Relaxed surfaces of InRbSr6Nb16O32 (Pm)

Miller indices refer to the conventional cell with roughly a = 5.1 Å, b = 5.9 Å, c = 25.8 Å, beta = 90.1°. A slab's termination, or an adsorbate's site, needn't be the most stable one. Unless it was free, the lattice is the bulk crystal's, which may come from another functional.

A (12-2) slab (5 In, 80 Nb, 160 O, 5 Rb and 30 Sr atoms), relaxed in r2SCAN with the first 112 atoms held:
280
Lattice="11.7845 0 0 2.7706 26.3933 0 0 0 29.2231" pbc="T T F"
Nb 2.172 3.529 12.343
Nb 3.457 17.077 12.331
Nb 6.396 17.122 12.33
Nb 9.357 17.119 12.318
Nb 12.285 17.121 12.325
Nb 5.105 3.495 12.357
Nb 8.064 3.461 12.357
Nb 10.997 3.495 12.357
O 6.511 24.845 12.44
O 12.4 24.806 12.45
O 3.539 24.862 12.422
O 2.275 11.137 12.501
O 5.205 11.128 12.498
O 8.156 11.133 12.481
O 11.098 11.154 12.493
O 9.457 24.871 12.466
Sr 12.386 6.704 12.629
Sr 7.789 20.301 12.602
Sr 2.353 0.361 12.873
Rb 9.65 13.512 12.871
O 6.508 22.336 12.947
O 9.431 22.275 12.942
O 2.243 8.659 12.98
O 5.22 8.693 12.979
O 8.155 8.666 13.015
O 11.11 8.721 12.975
O 3.565 22.284 12.986
O 12.403 22.297 12.953
O 8.052 5.116 13.736
O 3.455 18.735 13.707
O 6.387 18.721 13.745
O 9.37 18.743 13.746
O 12.287 18.678 13.75
Sr 6.492 0.65 13.848
O 2.185 5.125 13.78
O 5.108 5.064 13.775
O 10.998 5.102 13.769
In 1.83 14.244 13.86
Sr 3.829 7.109 14.117
Sr 11.015 20.7 14.092
O 3.439 16.225 14.245
O 12.318 16.205 14.228
O 6.405 16.27 14.227
O 2.16 2.53 14.256
O 8.078 2.539 14.3
O 5.105 2.556 14.282
O 11.001 2.595 14.272
O 9.334 16.226 14.25
Nb 2.249 10.29 14.408
Nb 5.221 10.294 14.401
Nb 8.159 10.323 14.391
Nb 11.105 10.291 14.387
Nb 3.552 23.941 14.365
Nb 6.511 23.906 14.364
Nb 9.444 23.873 14.379
Nb 12.403 23.906 14.365
Nb 9.537 4.032 14.844
Nb 1.977 17.625 14.831
Nb 4.938 17.622 14.82
Nb 7.866 17.624 14.826
Nb 10.822 17.58 14.833
Nb 0.686 3.999 14.859
Nb 3.645 3.964 14.858
Nb 6.578 3.999 14.858
O 13.877 25.348 14.942
O 10.904 25.365 14.923
O 3.737 11.636 14.982
O 9.641 11.64 15.002
O 12.57 11.631 15
O 6.679 11.657 14.994
O 7.981 25.309 14.951
O 5.038 25.374 14.967
Sr 7.967 7.207 15.131
Sr 3.37 20.805 15.103
Sr 9.719 0.865 15.375
Rb 5.231 14.015 15.372
O 5.012 22.778 15.444
O 13.874 22.84 15.448
O 3.736 9.169 15.517
O 6.691 9.225 15.476
O 9.608 9.162 15.482
O 12.585 9.196 15.481
O 7.984 22.8 15.454
O 10.93 22.787 15.488
O 3.633 5.619 16.237
O 4.951 19.246 16.247
O 10.821 19.238 16.208
O 13.753 19.225 16.246
Sr 2.073 1.153 16.349
O 0.689 5.567 16.277
O 6.579 5.606 16.27
O 9.551 5.628 16.281
O 7.868 19.181 16.251
In 9.195 14.747 16.361
Sr 11.194 7.612 16.619
Sr 6.596 21.204 16.593
O 7.899 16.709 16.73
O 10.804 16.728 16.746
O 1.986 16.773 16.729
O 3.659 3.042 16.801
O 9.525 3.033 16.757
O 0.686 3.059 16.783
O 6.582 3.098 16.773
O 4.915 16.729 16.752
Nb 3.74 10.826 16.892
Nb 6.686 10.795 16.889
Nb 9.614 10.793 16.91
Nb 12.587 10.797 16.903
Nb 5.025 24.376 16.88
Nb 7.984 24.409 16.866
Nb 10.918 24.445 16.866
Nb 13.876 24.409 16.866
O 12.555 8.59 8.173
O 9.724 21.282 8.203
In 10.519 13.479 8.573
Sr 7.803 19.705 8.731
O 12.286 17.623 8.848
Sr 6.248 26.163 8.847
O 5.156 4.037 8.898
Sr 0.656 6.053 8.937
O 6.46 17.737 8.86
O 2.148 4.139 8.954
O 10.988 4.162 8.962
O 3.456 15.994 9.05
O 9.384 17.873 8.969
O 8.034 1.803 9.249
O 9.37 15.212 9.318
O 5.097 1.474 9.419
O 2.179 1.598 9.404
O 10.999 1.655 9.367
Nb 2.225 9.253 9.44
O 12.225 15.113 9.399
O 6.445 15.226 9.397
Sr 11.276 19.699 9.35
Nb 9.327 22.715 9.367
Nb 11.124 9.29 9.451
Nb 5.19 9.401 9.475
Nb 8.185 9.365 9.476
Nb 6.451 22.875 9.514
Nb 3.587 22.956 9.453
Nb 12.474 22.956 9.507
Nb 5.19 16.6 9.746
O 10.882 24.216 9.699
Nb 13.496 16.492 9.77
O 7.948 24.348 9.791
Nb 0.7 2.983 9.852
Nb 3.606 2.987 9.866
Nb 6.515 3.013 9.881
Nb 9.606 3.046 9.861
O 3.691 10.67 9.934
O 6.695 10.683 9.948
O 12.591 10.675 9.943
Nb 7.967 16.616 9.866
Nb 10.74 16.585 9.893
O 5.021 24.383 9.95
Sr 4.966 6.108 10.01
O 9.656 10.672 9.955
O 13.874 24.319 9.993
Sr 9.645 26.279 10.198
O 6.653 8.116 10.288
O 3.713 8.182 10.369
O 9.665 8.168 10.38
Rb 2.372 13.027 10.409
O 5.013 21.749 10.449
O 13.881 21.787 10.397
O 7.939 21.72 10.523
O 11.025 21.808 10.507
O 12.563 8.094 10.59
Sr 10.949 0.13 11.141
O 2.07 18.107 11.116
O 4.855 18.135 11.146
In 6.405 13.627 11.202
O 7.869 18.238 11.233
O 0.685 4.605 11.255
O 3.653 4.582 11.278
O 6.587 4.612 11.259
O 9.522 4.554 11.282
O 10.836 18.202 11.256
Sr 3.496 20.161 11.513
Sr 8.242 6.593 11.581
O 4.894 15.712 11.613
O 9.532 2.067 11.738
O 2.021 15.69 11.678
O 7.884 15.739 11.737
O 6.59 2.031 11.751
O 0.705 2.061 11.785
O 3.627 2.115 11.774
O 10.805 15.753 11.759
Nb 3.728 9.781 11.907
Nb 6.67 9.795 11.925
Nb 9.646 9.792 11.91
Nb 12.577 9.818 11.915
Nb 5.035 23.411 11.884
Nb 7.973 23.445 11.884
Nb 10.911 23.397 11.869
Nb 13.872 23.374 11.911
Nb 5.12 4.54 17.328
Nb 8.058 4.502 17.35
Nb 11.007 4.456 17.344
Nb 3.455 18.14 17.319
Nb 6.407 18.09 17.311
Nb 9.336 18.123 17.318
Nb 12.3 18.123 17.298
Nb 2.15 4.496 17.35
O 6.494 25.846 17.44
O 8.171 12.144 17.479
O 11.099 12.134 17.491
O 3.569 25.79 17.452
O 9.453 25.839 17.49
O 12.393 25.866 17.474
O 5.163 12.174 17.587
Sr 10.737 21.329 17.634
Sr 3.548 7.739 17.654
O 2.341 12.152 17.674
O 8.141 9.702 17.946
O 3.547 23.319 17.941
O 9.457 23.351 17.939
O 2.324 9.744 18.015
O 5.143 9.702 18.037
O 11.103 9.659 17.979
Rb 12.518 14.557 17.99
O 6.513 23.298 17.969
O 12.396 23.285 17.956
Sr 5.273 1.391 18.103
O 11 6.178 18.645
O 6.413 19.826 18.623
O 2.13 6.112 18.811
O 8.086 6.096 18.816
In 4.78 15.32 18.772
O 3.482 19.719 18.819
O 9.312 19.745 18.805
O 5.135 6.183 18.86
O 12.327 19.803 18.875
Sr 9.338 1.565 18.954
Sr 6.82 8.232 19.222
O 12.27 17.215 19.224
Sr 14.018 21.789 19.2
O 2.128 3.585 19.323
O 5.094 3.593 19.251
O 8.072 3.595 19.326
O 3.524 17.215 19.278
O 6.367 17.177 19.287
O 9.319 17.251 19.282
Nb 12.464 24.866 19.348
O 11.018 3.492 19.363
Nb 8.257 11.315 19.374
Nb 11.015 11.29 19.372
Nb 3.591 24.906 19.357
Nb 6.502 24.924 19.37
Nb 9.382 24.852 19.364
Nb 2.004 11.277 19.514
Nb 5.503 11.524 19.464
Nb 1.968 18.526 19.745
Nb 10.822 18.577 19.742
O 11.114 0.014 19.809
Nb 6.578 4.949 19.775
Nb 0.659 5.049 19.798
Nb 3.637 4.968 19.767
Nb 9.56 5.034 19.807
Nb 7.858 18.643 19.762
Nb 4.971 18.672 19.781
O 5.019 26.305 19.817
O 9.644 12.621 19.905
O 12.578 12.61 19.941
O 6.769 12.794 19.898
O 7.985 26.245 19.863
O 10.952 26.086 19.977
Sr 0.929 1.712 20.347
Sr 11.063 8.227 20.302
O 9.619 10.06 20.254
O 12.513 10.074 20.311
O 6.692 10.277 20.347
O 3.769 11.2 20.314
Sr 6.542 21.87 20.284
O 7.993 23.74 20.263
O 5.052 23.764 20.272
O 13.834 23.847 20.325
Rb 8.39 14.888 20.465
O 11.015 5.662 21.095
O 6.424 19.301 21.051

A (10-1) slab (3 In, 48 Nb, 96 O, 3 Rb and 18 Sr atoms), relaxed in r2SCAN with the first 106 atoms held:
168
Lattice="5.8927 0 0 0 26.4135 0 0 0 33.698" pbc="T T F"
O 0 11.897 12.172
O 2.946 11.923 12.166
O 0 9.462 12.654
O 2.946 9.491 12.65
O 1.499 23.071 12.698
O 4.393 23.071 12.698
Sr 0 1.275 12.832
Nb 1.473 4.446 12.949
Nb 4.42 4.446 12.949
Nb 0 18.048 12.971
Nb 2.946 18.089 12.953
Nb 1.481 10.897 13.231
Nb 4.411 10.897 13.231
Nb 0 24.499 13.272
Nb 2.946 24.567 13.258
Rb 2.946 14.45 13.354
O 0 5.849 13.527
O 2.946 5.888 13.521
O 1.45 19.543 13.521
O 4.442 19.543 13.521
O 0 3.344 14.044
O 2.946 3.382 14.032
O 1.47 17.035 14.067
O 4.423 17.035 14.067
Sr 2.946 21.455 14.111
Sr 0 8.043 14.584
O 1.462 12.415 14.657
O 4.431 12.415 14.657
O 0 26.107 14.667
O 2.946 26.146 14.656
O 1.494 9.946 15.183
O 4.399 9.946 15.183
O 0 23.599 15.178
O 2.946 23.639 15.173
Nb 0 4.923 15.441
Nb 2.946 4.991 15.427
In 0 15.409 15.43
Nb 1.476 18.606 15.471
Nb 4.417 18.606 15.471
Nb 2.946 11.44 15.729
Nb 0 11.409 15.756
Nb 1.473 25.043 15.751
Nb 4.419 25.043 15.751
Sr 2.946 1.804 15.866
O 1.447 6.417 16.002
O 4.445 6.417 16.002
O 0 19.997 16.054
O 2.946 20.041 16.053
O 1.499 3.833 16.532
O 4.394 3.833 16.532
O 0 17.523 16.525
O 2.946 17.589 16.535
Sr 2.946 8.349 16.589
Sr 0 22.168 17.108
O 1.447 0.267 17.166
O 4.445 0.267 17.166
O 0 12.922 17.171
O 2.946 12.948 17.165
O 2.946 10.516 17.649
O 0 10.487 17.652
O 1.499 24.096 17.696
O 4.393 24.096 17.696
Sr 0 2.3 17.831
Nb 1.473 5.471 17.947
Nb 4.42 5.471 17.947
Nb 0 19.073 17.97
Nb 2.946 19.114 17.952
Nb 1.481 11.922 18.229
Nb 4.411 11.922 18.229
Nb 0 25.524 18.271
Nb 2.946 25.592 18.257
Rb 2.946 15.475 18.352
O 0 6.874 18.525
O 2.946 6.913 18.52
O 1.45 20.568 18.52
O 4.442 20.568 18.52
O 0 4.369 19.042
O 2.946 4.407 19.03
O 1.47 18.06 19.065
O 4.423 18.06 19.065
Sr 2.946 22.48 19.11
Sr 0 9.068 19.583
O 0 0.719 19.666
O 2.946 0.757 19.655
O 1.462 13.44 19.656
O 4.431 13.44 19.656
O 1.494 10.971 20.182
O 4.399 10.971 20.182
O 0 24.624 20.177
O 2.946 24.664 20.172
Nb 0 5.948 20.439
Nb 2.946 6.016 20.425
In 0 16.434 20.429
Nb 1.476 19.631 20.47
Nb 4.417 19.631 20.47
Nb 2.946 12.465 20.728
Nb 1.473 26.068 20.749
Nb 4.419 26.068 20.749
Nb 0 12.434 20.755
Sr 2.946 2.829 20.865
O 1.447 7.442 21
O 4.445 7.442 21
O 0 21.022 21.053
O 2.946 21.066 21.052
O 0 18.548 21.523
O 2.946 18.614 21.534
Nb 1.472 3.424 8.08
Nb 4.421 3.424 8.08
O 0 4.829 8.516
O 2.946 4.797 8.491
O 0 2.328 9.013
O 2.946 2.309 9.048
Sr 0 7.095 9.551
O 1.403 11.401 9.826
O 4.49 11.401 9.826
In 0 13.24 10.024
O 1.478 8.875 10.29
O 4.415 8.875 10.29
Nb 2.946 3.958 10.447
Nb 0 3.895 10.46
Nb 1.481 17.601 10.572
Nb 4.412 17.601 10.572
Nb 2.946 10.429 10.707
Nb 0 10.278 10.767
Sr 2.946 0.703 10.908
O 1.44 5.382 11.004
O 4.453 5.382 11.004
O 0 19.001 10.986
O 2.946 18.972 10.97
O 1.51 2.8 11.542
O 4.383 2.8 11.542
O 0 16.535 11.471
O 2.946 16.522 11.465
Sr 2.946 7.354 11.596
Sr 0 21.214 12.083
O 1.469 25.692 12.275
O 4.424 25.692 12.275
O 1.478 4.821 21.423
O 4.415 4.821 21.423
Sr 2.946 9.292 21.597
Sr 0 23.163 22.099
O 1.437 1.301 22.156
O 4.456 1.301 22.156
O 0 13.968 22.341
O 2.946 13.974 22.368
O 0 11.483 22.711
O 2.946 11.477 22.709
O 1.506 25.133 22.693
O 4.387 25.133 22.693
Sr 0 3.399 22.789
Nb 0 20.101 23.022
Nb 2.946 20.184 22.965
Nb 2.946 0.205 23.237
Nb 1.452 12.837 23.173
Nb 4.44 12.837 23.173
Nb 0 0.143 23.25
O 1.471 21.64 23.404
O 4.422 21.64 23.404
Rb 2.946 16.773 23.578
O 1.499 19.161 23.886
O 4.393 19.161 23.886
Sr 2.946 23.415 24.134
O 0 1.79 24.651
O 2.946 1.771 24.686
O 0 25.716 25.206
O 2.946 25.683 25.179
Nb 1.475 0.675 25.617
Nb 4.418 0.675 25.617

A (12-1) slab (5 In, 80 Nb, 160 O, 5 Rb and 30 Sr atoms), relaxed in r2SCAN with the first 103 atoms held:
280
Lattice="11.7845 0 0 -4.5949 26.0107 0 0 0 29.0357" pbc="T T F"
Rb -2.134 13.256 12.1
O -0.786 4.799 12.185
O 2.185 4.821 12.198
O 5.108 4.76 12.188
O 8.052 4.816 12.153
O 2.16 2.192 12.422
O 11.001 2.255 12.444
O 5.105 2.215 12.45
O 8.078 2.196 12.467
Sr 7.789 20.04 12.485
Sr 3.829 6.763 12.725
O 3.539 24.596 12.745
O 0.616 24.538 12.767
O -2.328 24.601 12.789
O 6.511 24.578 12.761
O -2.354 21.971 13.014
O 0.619 21.992 13.026
O 6.508 22.032 13.024
O 3.565 21.976 13.059
Nb 0.686 3.596 13.164
Nb 3.645 3.561 13.16
Nb 6.578 3.596 13.163
Nb 9.537 3.63 13.153
In 1.83 13.889 13.155
Nb -0.679 9.905 13.3
Nb 2.249 9.901 13.32
Nb 5.221 9.906 13.314
Nb 8.159 9.935 13.306
Sr 9.719 0.427 13.376
O 3.455 18.375 13.435
O 0.502 18.314 13.471
O -2.414 18.379 13.474
O 6.387 18.357 13.471
Sr 7.967 6.763 13.743
O -2.45 15.825 13.734
O 0.534 15.806 13.71
O 3.439 15.824 13.729
O 6.405 15.871 13.716
O 0.786 11.18 14.038
O 3.737 11.186 14.021
O 6.679 11.206 14.035
O 9.641 11.188 14.041
Sr -0.77 20.294 14.007
O 0.801 8.709 14.283
O 3.736 8.679 14.316
O 6.691 8.738 14.281
O 9.608 8.675 14.281
Sr 2.073 0.62 14.374
Nb -0.962 17.117 14.444
Nb 1.977 17.161 14.447
Nb 4.938 17.16 14.435
Nb 7.866 17.161 14.442
Rb 5.231 13.516 14.638
Nb -2.34 23.424 14.597
Nb 0.619 23.458 14.586
Nb 3.552 23.494 14.59
Nb 6.511 23.458 14.586
O 0.689 5.021 14.726
O 3.633 5.076 14.692
O 6.579 5.059 14.723
O 9.551 5.081 14.736
O 0.686 2.476 14.989
O 3.659 2.457 15.005
O 6.582 2.515 14.983
O 9.525 2.452 14.961
Sr 3.37 20.3 15.023
Sr -0.59 7.023 15.263
O -3.803 24.799 15.305
O 2.092 24.838 15.3
O -0.88 24.857 15.283
O 5.038 24.861 15.327
O -0.854 22.236 15.597
O 5.012 22.232 15.552
O -3.8 22.253 15.565
O 2.089 22.293 15.562
Nb 11.011 3.821 15.698
Nb 2.16 3.856 15.702
Nb 5.118 3.89 15.691
Nb 8.052 3.856 15.702
In 9.195 14.15 15.693
Nb 3.74 10.196 15.845
Nb 6.686 10.165 15.838
Sr 5.3 0.687 15.914
Nb 0.802 10.166 15.852
Nb 9.614 10.161 15.858
O -0.964 18.635 15.973
O 1.968 18.618 16.009
O 4.951 18.639 16.012
O 7.868 18.574 16.01
O 7.899 16.067 16.248
Sr 3.548 7.023 16.281
O -0.98 16.084 16.267
O 1.986 16.131 16.254
O 4.915 16.085 16.272
Sr 6.596 20.554 16.545
O -0.682 11.446 16.559
O 5.222 11.448 16.579
O 8.151 11.44 16.577
O 2.26 11.466 16.573
O 5.189 8.935 16.819
O 2.272 8.998 16.819
O 8.166 8.969 16.821
O -0.682 8.939 16.854
In -1.244 13.684 7.796
O -2.052 21.45 8.196
Nb -0.674 9.497 8.336
Nb 2.259 9.453 8.318
Nb 5.246 9.519 8.301
Nb 8.153 9.509 8.314
O 0.51 17.743 8.504
O 6.461 17.854 8.525
O 3.462 16.069 8.571
O -2.393 17.989 8.649
Sr 7.805 19.819 8.579
O -2.407 15.304 8.741
Sr 4.965 6.111 8.778
O 0.436 15.19 8.81
O 6.463 15.302 8.82
O 0.826 10.784 8.869
O 3.737 10.754 8.869
O 6.693 10.762 8.944
O 9.631 10.778 8.903
O 3.771 8.234 9.034
O 6.672 8.166 9.005
O 0.79 8.276 9.138
O 9.633 8.26 9.074
Sr -0.512 19.755 9.192
Sr 10.838 0.243 9.329
Nb 1.714 16.524 9.314
Nb 5.198 16.629 9.3
Nb 7.975 16.648 9.423
Nb -1.041 16.615 9.454
Nb -2.455 22.749 9.503
Rb 2.462 13.071 9.614
Nb 3.581 22.974 9.605
Nb 6.443 22.884 9.661
Nb 0.686 22.98 9.665
O 0.677 4.429 9.753
O 9.536 4.472 9.791
O 3.632 4.59 9.812
O 6.583 4.655 9.778
O 3.641 2.058 10.035
O 6.569 2.089 9.994
O -0.91 24.21 9.975
O 0.684 1.872 10.055
O 9.525 1.949 10.077
Sr 8.311 6.45 10.136
O -3.848 24.315 10.073
O 5.019 24.34 10.227
O 2.088 24.286 10.273
O 2.092 21.726 10.436
In 6.423 13.57 10.497
O -0.766 21.741 10.549
O 5.007 21.681 10.489
Nb 8.059 3.316 10.613
Nb 10.996 3.311 10.638
Nb 2.164 3.356 10.611
Nb 5.103 3.362 10.634
O 7.938 21.649 10.554
Sr 2.397 0.191 10.736
Nb 0.8 9.72 10.785
Nb 3.747 9.657 10.771
Nb 6.676 9.659 10.797
Nb 9.641 9.679 10.782
O 2.09 17.978 10.81
O 4.846 18.002 10.843
Sr 0.612 6.454 10.943
O 7.868 18.137 10.933
O -0.937 18.1 10.961
O 2.021 15.524 11.132
O 4.908 15.547 11.07
O -0.982 15.616 11.228
O 7.895 15.601 11.2
Sr 3.492 19.984 11.395
O 5.205 10.934 11.489
O 8.155 10.947 11.478
O -0.684 10.973 11.495
O 2.291 10.954 11.491
Sr 6.513 0.39 11.605
O 2.249 8.427 11.698
O 5.225 8.445 11.707
O 8.161 8.43 11.738
O -0.665 8.49 11.69
Nb -2.428 16.931 11.935
Nb 0.515 16.907 11.905
Nb 6.399 16.908 11.911
Nb 3.465 16.815 11.952
Nb -3.814 23.235 12.074
Nb -0.873 23.192 12.056
Nb 2.087 23.167 12.095
Nb 5.032 23.203 12.071
Sr 9.477 0.869 16.926
Nb 0.523 17.419 16.948
Nb -2.448 17.423 16.966
Nb 3.474 17.398 16.976
Nb 6.397 17.36 16.959
Nb -3.8 23.714 17.113
Nb -0.865 23.744 17.13
Nb 2.101 23.719 17.101
Nb 5.036 23.673 17.121
O -0.799 5.327 17.243
O 2.157 5.312 17.265
O 5.127 5.312 17.293
O 8.034 5.253 17.292
Rb 0.851 13.807 17.377
O 5.088 2.7 17.517
O 8.051 2.723 17.519
O 2.14 2.786 17.541
O 11.025 2.729 17.554
Sr -1.032 20.572 17.582
O 3.581 25.028 17.826
O 6.502 25.084 17.829
O -2.329 25.074 17.883
O 0.612 25.104 17.865
Sr 6.789 7.318 18.003
O 0.621 22.491 18.094
O 3.554 22.525 18.072
O 6.518 22.5 18.108
O -2.326 22.553 18.088
Nb 6.578 4.039 18.222
Nb 3.62 4.111 18.243
Nb 9.513 4.099 18.242
Nb 0.688 4.166 18.211
In 4.956 13.425 18.224
Nb 2.255 10.433 18.397
Nb 5.215 10.363 18.431
Nb -0.686 10.514 18.422
Nb 8.161 10.488 18.419
O 6.408 18.966 18.429
O -2.459 18.909 18.612
O 3.498 18.852 18.647
Sr 0.862 0.951 18.685
O 0.555 18.937 18.708
Sr -0.921 7.357 18.833
O 0.491 16.344 18.795
O -2.457 16.383 18.849
O 3.501 16.355 18.847
O 6.608 11.758 18.935
O 9.621 11.759 18.929
O 6.445 16.364 18.865
O 0.815 11.631 19.038
O 3.771 11.673 18.975
O 0.803 9.121 19.235
O 3.712 9.197 19.23
O 6.707 9.299 19.248
O 9.642 9.315 19.2
Sr 2.249 20.881 19.175
Nb -0.966 17.642 19.429
Nb 1.998 17.568 19.422
Nb 4.977 17.685 19.466
Nb 7.868 17.733 19.458
Sr 4.911 1.033 19.558
Rb 8.228 13.929 19.639
Nb -2.407 23.91 19.649
Nb 0.696 23.931 19.627
Nb 3.599 23.969 19.636
Nb 6.505 23.979 19.659
O 6.556 5.521 19.773
O 3.607 5.578 19.832
O 9.511 5.56 19.844
O 0.699 5.65 19.921
O 0.663 3.025 20.037
O 3.61 2.996 20.111
O 9.504 2.972 20.081
O 6.584 2.914 20.203
O 5.026 25.314 20.234
O 2.108 25.417 20.235
Sr 2.406 7.686 20.291
Sr 6.528 20.847 20.285
O -3.794 25.248 20.279
O -3.788 22.715 20.435
O 5.051 22.742 20.442
O -0.825 25.061 20.39
O 2.055 22.818 20.499
Nb 2.135 4.329 20.69
Nb 10.992 4.329 20.688
Nb 5.107 4.378 20.683
Nb 8.025 4.377 20.679
O 6.427 18.268 20.796
Sr 8.314 1.042 20.972
